Relaxed crystal structures

PtZr4C2Cl3 (R-3m), relaxed in r2SCAN:
{"group": "R-3m", "cell": {"a": 6.884, "c": 27.394}, "sites": [["C", "3a", 0, 0, 0], ["C", "9e", 0.5, 0, 0], ["Zr", "6c", 0, 0, 0.2897], ["Zr", "18h", 0.1714, 0.8286, 0.0459], ["Pt", "6c", 0, 0, 0.4486], ["Cl", "18h", 0.8326, 0.1674, 0.1079]]}

PtZr4C2Cl3 (C2/m), relaxed in r2SCAN:
{"group": "C2/m", "cell": {"a": 11.926, "b": 6.886, "c": 10.336, "beta": 121.08}, "sites": [["C", "2a", 0, 0, 0], ["C", "2b", 0, 0.5, 0], ["C", "4e", 0.25, 0.25, 0], ["Zr", "4i", 0.7271, 0, 0.1351], ["Zr", "4i", 0.2356, 0, 0.1422], ["Zr", "8j", 0.4776, 0.2434, 0.1414], ["Pt", "4i", 0.4877, 0, 0.357], ["Cl", "4i", 0.984, 0, 0.3342], ["Cl", "8j", 0.7335, 0.2471, 0.3346]]}

KZr18C9Br18 (P-3m1), relaxed in r2SCAN:
{"group": "P-3m1", "cell": {"a": 10.546, "c": 11.431}, "sites": [["K", "1b", 0, 0, 0.5], ["C", "1a", 0, 0, 0], ["C", "6g", 0.3333, 0, 0], ["C", "2d", "1/3", "2/3", 0.0006], ["Zr", "6i", 0.1115, 0.8885, 0.1012], ["Zr", "6i", 0.4447, 0.5553, 0.1025], ["Zr", "6i", 0.7769, 0.2231, 0.1016], ["Br", "6i", 0.2221, 0.7779, 0.2727], ["Br", "6i", 0.5557, 0.4443, 0.2723], ["Br", "6i", 0.8882, 0.1118, 0.2743]]}

Sc4Zr6C8SCl3 (P-3m1), relaxed in r2SCAN:
{"group": "P-3m1", "cell": {"a": 6.747, "c": 17.29}, "sites": [["Zr", "1a", 0, 0, 0], ["Zr", "3e", 0.5, 0, 0], ["C", "6i", 0.1669, 0.8331, 0.0779], ["C", "2d", "2/3", "1/3", 0.0774], ["Zr", "6i", 0.8336, 0.1664, 0.1581], ["Zr", "2d", "1/3", "2/3", 0.1574], ["C", "2c", 0, 0, 0.2334], ["C", "6i", 0.5014, 0.4986, 0.2339], ["Sc", "6i", 0.1695, 0.8305, 0.3105], ["Sc", "2d", "2/3", "1/3", 0.3079], ["Cl", "6i", 0.833, 0.167, 0.4038], ["S", "2d", "1/3", "2/3", 0.3996]]}

Sc2Zr3C4Cl2 (P-3m1), relaxed in r2SCAN:
{"group": "P-3m1", "cell": {"a": 3.364, "c": 17.355}, "sites": [["Sc", "2d", "1/3", "2/3", 0.6941], ["Zr", "1a", 0, 0, 0], ["Zr", "2d", "1/3", "2/3", 0.1562], ["C", "2c", 0, 0, 0.2352], ["C", "2d", "1/3", "2/3", 0.9218], ["Cl", "2d", "1/3", "2/3", 0.4029]]}

KSc8Zr12C16S2Cl6 (C2/m), relaxed in r2SCAN:
{"group": "C2/m", "cell": {"a": 11.681, "b": 6.749, "c": 18.958, "beta": 91.29}, "sites": [["K", "2d", 0, 0.5, 0.5], ["Zr", "2a", 0, 0, 0], ["Zr", "2b", 0, 0.5, 0], ["Zr", "4e", 0.25, 0.25, 0], ["C", "4i", 0.1694, 0, 0.0713], ["C", "4i", 0.6692, 0, 0.0709], ["C", "8j", 0.4191, 0.2498, 0.0713], ["Zr", "4i", 0.839, 0, 0.1436], ["Zr", "4i", 0.3387, 0, 0.1428], ["Zr", "8j", 0.0884, 0.2496, 0.1437], ["C", "4i", 0.0077, 0, 0.214], ["C", "4i", 0.5089, 0, 0.2141], ["C", "8j", 0.2571, 0.2516, 0.2141], ["Sc", "4i", 0.1801, 0, 0.2813], ["Sc", "4i", 0.6773, 0, 0.2794], ["Sc", "8j", 0.4252, 0.2457, 0.2818], ["Cl", "4i", 0.8464, 0, 0.3692], ["Cl", "8j", 0.0973, 0.2499, 0.3697], ["S", "4i", 0.3455, 0, 0.3656]]}

Sc8Zr16AuC20SCl6 (P3m1), relaxed in r2SCAN:
{"group": "P3m1", "cell": {"a": 6.722, "c": 19.925}, "sites": [["C", "1a", 0, 0, 0], ["C", "3d", 0.5001, 0.4999, 0.0001], ["Zr", "3d", 0.1667, 0.8333, 0.0682], ["Zr", "1c", "2/3", "1/3", 0.0681], ["C", "3d", 0.8335, 0.1665, 0.1358], ["C", "1b", "1/3", "2/3", 0.1355], ["Zr", "1a", 0, 0, 0.2046], ["Zr", "3d", 0.5004, 0.4996, 0.205], ["C", "3d", 0.1673, 0.8327, 0.2718], ["C", "1c", "2/3", "1/3", 0.2716], ["Sc", "3d", 0.8363, 0.1637, 0.3372], ["Sc", "1b", "1/3", "2/3", 0.3344], ["S", "1a", 0, 0, 0.4204], ["Cl", "3d", 0.4994, 0.5006, 0.4177], ["Au", "1a", 0, 0, 0.5598], ["Cl", "3d", 0.5004, 0.4996, 0.582], ["Sc", "3d", 0.1644, 0.8356, 0.6642], ["Sc", "1c", "2/3", "1/3", 0.6661], ["C", "3d", 0.8332, 0.1668, 0.7277], ["C", "1b", "1/3", "2/3", 0.7273], ["Zr", "1a", 0, 0, 0.7956], ["Zr", "3d", 0.4997, 0.5003, 0.7955], ["C", "3d", 0.1667, 0.8333, 0.8642], ["C", "1c", "2/3", "1/3", 0.8642], ["Zr", "3d", 0.8333, 0.1667, 0.9319], ["Zr", "1b", "1/3", "2/3", 0.9319]]}

Sc8Zr28AuC32SCl6 (P3m1), relaxed in r2SCAN:
{"group": "P3m1", "cell": {"a": 6.7, "c": 28.089}, "sites": [["Zr", "1a", 0, 0, 0], ["Zr", "3d", 0.5, 0.5, 0], ["C", "3d", 0.1667, 0.8333, 0.0482], ["C", "1c", "2/3", "1/3", 0.0482], ["Zr", "3d", 0.8333, 0.1667, 0.0966], ["Zr", "1b", "1/3", "2/3", 0.0965], ["C", "1a", 0, 0, 0.1448], ["C", "3d", 0.5, 0.5, 0.1448], ["Zr", "3d", 0.1667, 0.8333, 0.1933], ["Zr", "1c", "2/3", "1/3", 0.1932], ["C", "3d", 0.8335, 0.1665, 0.2414], ["C", "1b", "1/3", "2/3", 0.2412], ["Zr", "1a", 0, 0, 0.2901], ["Zr", "3d", 0.5004, 0.4996, 0.2904], ["C", "3d", 0.1673, 0.8327, 0.338], ["C", "1c", "2/3", "1/3", 0.338], ["Sc", "3d", 0.8361, 0.1639, 0.3844], ["Sc", "1b", "1/3", "2/3", 0.3824], ["S", "1a", 0, 0, 0.4437], ["Cl", "3d", 0.4994, 0.5006, 0.4416], ["Au", "1a", 0, 0, 0.5422], ["Cl", "3d", 0.5004, 0.4996, 0.558], ["Sc", "3d", 0.1643, 0.8357, 0.6164], ["Sc", "1c", "2/3", "1/3", 0.6178], ["C", "3d", 0.8331, 0.1669, 0.6615], ["C", "1b", "1/3", "2/3", 0.6613], ["Zr", "1a", 0, 0, 0.71], ["Zr", "3d", 0.4996, 0.5004, 0.7098], ["C", "3d", 0.1666, 0.8334, 0.7584], ["C", "1c", "2/3", "1/3", 0.7585], ["Zr", "3d", 0.8332, 0.1668, 0.8067], ["Zr", "1b", "1/3", "2/3", 0.8068], ["C", "1a", 0, 0, 0.8551], ["C", "3d", 0.5, 0.5, 0.855], ["Zr", "3d", 0.1666, 0.8334, 0.9034], ["Zr", "1c", "2/3", "1/3", 0.9035], ["C", "3d", 0.8333, 0.1667, 0.9516], ["C", "1b", "1/3", "2/3", 0.9517]]}

Zr33PdAu11C30 (P-3), relaxed in r2SCAN:
{"group": "P-3", "cell": {"a": 5.79, "c": 36.713}, "sites": [["Zr", "1a", 0, 0, 0], ["Zr", "2d", "1/3", "2/3", 0], ["C", "6g", 0.3333, 0, 0.0369], ["Zr", "6g", 0.6667, 0, 0.0739], ["C", "2c", 0, 0, 0.1107], ["C", "2d", "1/3", "2/3", 0.1107], ["C", "2d", "2/3", "1/3", 0.1107], ["Zr", "6g", 0.3333, 0, 0.1477], ["C", "6g", 0.6665, -0.0001, 0.1847], ["Zr", "2c", 0, 0, 0.2212], ["Zr", "2d", "1/3", "2/3", 0.2211], ["Zr", "2d", "2/3", "1/3", 0.2212], ["C", "6g", 0.3333, -0.0001, 0.259], ["Zr", "6g", 0.6666, 0, 0.2939], ["C", "2c", 0, 0, 0.3354], ["C", "2d", "1/3", "2/3", 0.3333], ["C", "2d", "2/3", "1/3", 0.3354], ["Zr", "6g", 0.3332, -0.0061, 0.3661], ["Au", "6g", 0.8045, 0.1351, 0.4343], ["Au", "2d", "1/3", "2/3", 0.4286], ["Pd", "1b", 0, 0, 0.5], ["Au", "3f", 0.5, 0, 0.5]]}

Zr11PdAu3C10 (P-3), relaxed in r2SCAN:
{"group": "P-3", "cell": {"a": 5.782, "c": 36.621}, "sites": [["Zr", "1a", 0, 0, 0], ["Zr", "2d", "1/3", "2/3", 0], ["C", "6g", 0.3333, 0, 0.037], ["Zr", "6g", 0.6667, 0, 0.0742], ["C", "2c", 0, 0, 0.1111], ["C", "2d", "1/3", "2/3", 0.1111], ["C", "2d", "2/3", "1/3", 0.1111], ["Zr", "6g", 0.3333, 0, 0.1482], ["C", "6g", 0.6666, -0.0001, 0.1853], ["Zr", "2c", 0, 0, 0.2219], ["Zr", "2d", "1/3", "2/3", 0.2218], ["Zr", "2d", "2/3", "1/3", 0.2219], ["C", "6g", 0.3333, -0.0002, 0.2599], ["Zr", "6g", 0.6667, 0.0001, 0.2949], ["C", "2c", 0, 0, 0.3364], ["C", "2d", "1/3", "2/3", 0.3343], ["C", "2d", "2/3", "1/3", 0.3365], ["Zr", "6g", 0.3332, -0.0072, 0.3675], ["Au", "6g", 0.8016, 0.132, 0.4343], ["Pd", "2d", "1/3", "2/3", 0.4311], ["Pd", "1b", 0, 0, 0.5], ["Au", "3f", 0.5, 0, 0.5]]}

Zr33Pd2Au10C30 (P3), relaxed in r2SCAN:
{"group": "P3", "cell": {"a": 5.786, "c": 36.665}, "sites": [["Zr", "1a", 0, 0, 0], ["Zr", "1b", "1/3", "2/3", 0], ["Zr", "1c", "2/3", "1/3", 0], ["C", "3d", 0.3333, 0, 0.037], ["Zr", "3d", 0.6667, 0, 0.0741], ["C", "1a", 0, 0, 0.111], ["C", "1b", "1/3", "2/3", 0.1109], ["C", "1c", "2/3", "1/3", 0.111], ["Zr", "3d", 0.3333, 0, 0.148], ["C", "3d", 0.6665, -0.0001, 0.1851], ["Zr", "1a", 0, 0, 0.2216], ["Zr", "1b", "1/3", "2/3", 0.2215], ["Zr", "1c", "2/3", "1/3", 0.2215], ["C", "3d", 0.3333, -0.0002, 0.2595], ["Zr", "3d", 0.6667, 0.0001, 0.2945], ["C", "1a", 0, 0, 0.3359], ["C", "1b", "1/3", "2/3", 0.3339], ["C", "1c", "2/3", "1/3", 0.3359], ["Zr", "3d", 0.3332, -0.0071, 0.367], ["Au", "3d", 0.8013, 0.1316, 0.4336], ["Pd", "1b", "1/3", "2/3", 0.4304], ["Pd", "1a", 0, 0, 0.4992], ["Au", "3d", 0.4978, -0.0003, 0.499], ["Au", "3d", 0.1947, 0.864, 0.5649], ["Au", "1c", "2/3", "1/3", 0.5706], ["Zr", "3d", 0.6668, 0.0061, 0.6332], ["C", "1a", 0, 0, 0.6641], ["C", "1c", "2/3", "1/3", 0.6662], ["C", "1b", "1/3", "2/3", 0.664], ["Zr", "3d", 0.3335, 0.0001, 0.7056], ["C", "3d", 0.6667, 0.0001, 0.7406], ["Zr", "1a", 0, 0, 0.7784], ["Zr", "1b", "1/3", "2/3", 0.7785], ["Zr", "1c", "2/3", "1/3", 0.7785], ["C", "3d", 0.3335, 0.0002, 0.815], ["Zr", "3d", 0.6667, 0, 0.852], ["C", "1a", 0, 0, 0.8891], ["C", "1b", "1/3", "2/3", 0.8891], ["C", "1c", "2/3", "1/3", 0.8891], ["Zr", "3d", 0.3333, 0, 0.9259], ["C", "3d", 0.6667, 0, 0.9631]]}

Zr33PdAu11C30 (P3), relaxed in r2SCAN:
{"group": "P3", "cell": {"a": 5.787, "c": 36.768}, "sites": [["Zr", "3d", 0.3333, 0, 0], ["C", "3d", 0.6667, 0, 0.0369], ["Zr", "1a", 0, 0, 0.0738], ["Zr", "1b", "1/3", "2/3", 0.0738], ["Zr", "1c", "2/3", "1/3", 0.0739], ["C", "3d", 0.3334, 0, 0.1106], ["Zr", "3d", 0.6666, -0.0001, 0.1475], ["C", "1a", 0, 0, 0.1845], ["C", "1b", "1/3", "2/3", 0.1844], ["C", "1c", "2/3", "1/3", 0.1845], ["Zr", "3d", 0.3333, 0.0002, 0.2208], ["C", "3d", 0.6663, -0.0004, 0.2587], ["Zr", "1a", 0, 0, 0.2937], ["Zr", "1b", "1/3", "2/3", 0.2932], ["Zr", "1c", "2/3", "1/3", 0.2937], ["C", "3d", 0.3334, 0.0003, 0.3342], ["Zr", "3d", 0.6604, -0.0068, 0.3656], ["Au", "3d", 0.8597, 0.1895, 0.4346], ["Au", "1b", "1/3", "2/3", 0.4262], ["Pd", "1a", 0, 0, 0.5015], ["Au", "3d", 0.5022, -0.0084, 0.4988], ["Au", "1c", "2/3", "1/3", 0.5599], ["Au", "3d", 0.1509, 0.8191, 0.5692], ["Zr", "1a", 0, 0, 0.6345], ["Zr", "1b", "1/3", "2/3", 0.6345], ["Zr", "1c", "2/3", "1/3", 0.6343], ["C", "3d", 0.3359, 0.0027, 0.6657], ["Zr", "3d", 0.6667, 0.0003, 0.7065], ["C", "1a", 0, 0, 0.7413], ["C", "1b", "1/3", "2/3", 0.7412], ["C", "1c", "2/3", "1/3", 0.7413], ["Zr", "3d", 0.3334, 0.0002, 0.7792], ["C", "3d", 0.6667, 0, 0.8155], ["Zr", "1a", 0, 0, 0.8525], ["Zr", "1b", "1/3", "2/3", 0.8525], ["Zr", "1c", "2/3", "1/3", 0.8525], ["C", "3d", 0.3333, 0, 0.8894], ["Zr", "3d", 0.6667, 0, 0.9262], ["C", "1a", 0, 0, 0.9631], ["C", "1b", "1/3", "2/3", 0.9631], ["C", "1c", "2/3", "1/3", 0.9631]]}

Zr33PdAu11C30 (P31m), relaxed in r2SCAN:
{"group": "P31m", "cell": {"a": 5.78, "c": 37.375}, "sites": [["Zr", "1a", 0, 0, 0], ["Zr", "2b", "1/3", "2/3", 0], ["C", "3c", 0.3333, 0, 0.0363], ["Zr", "3c", 0.6667, 0, 0.0727], ["C", "1a", 0, 0, 0.1089], ["C", "2b", "1/3", "2/3", 0.1089], ["Zr", "3c", 0.3333, 0, 0.1452], ["C", "3c", 0.6667, 0, 0.1817], ["Zr", "1a", 0, 0, 0.2174], ["Zr", "2b", "1/3", "2/3", 0.2174], ["C", "3c", 0.3333, 0, 0.2547], ["Zr", "3c", 0.6666, 0, 0.2891], ["C", "1a", 0, 0, 0.3288], ["C", "2b", "1/3", "2/3", 0.3288], ["Zr", "3c", 0.3326, 0, 0.3608], ["Au", "3c", 0.6555, 0, 0.4179], ["Pd", "1a", 0, 0, 0.4696], ["Au", "2b", "1/3", "2/3", 0.475], ["Au", "3c", 0.6965, 0, 0.526], ["Au", "3c", 0.3457, 0, 0.5818], ["Zr", "3c", 0.6672, 0, 0.6392], ["C", "1a", 0, 0, 0.6712], ["C", "2b", "1/3", "2/3", 0.6712], ["Zr", "3c", 0.3333, 0, 0.7108], ["C", "3c", 0.6667, 0, 0.7453], ["Zr", "1a", 0, 0, 0.7825], ["Zr", "2b", "1/3", "2/3", 0.7825], ["C", "3c", 0.3333, 0, 0.8183], ["Zr", "3c", 0.6667, 0, 0.8548], ["C", "1a", 0, 0, 0.891], ["C", "2b", "1/3", "2/3", 0.891], ["Zr", "3c", 0.3333, 0, 0.9273], ["C", "3c", 0.6667, 0, 0.9637]]}
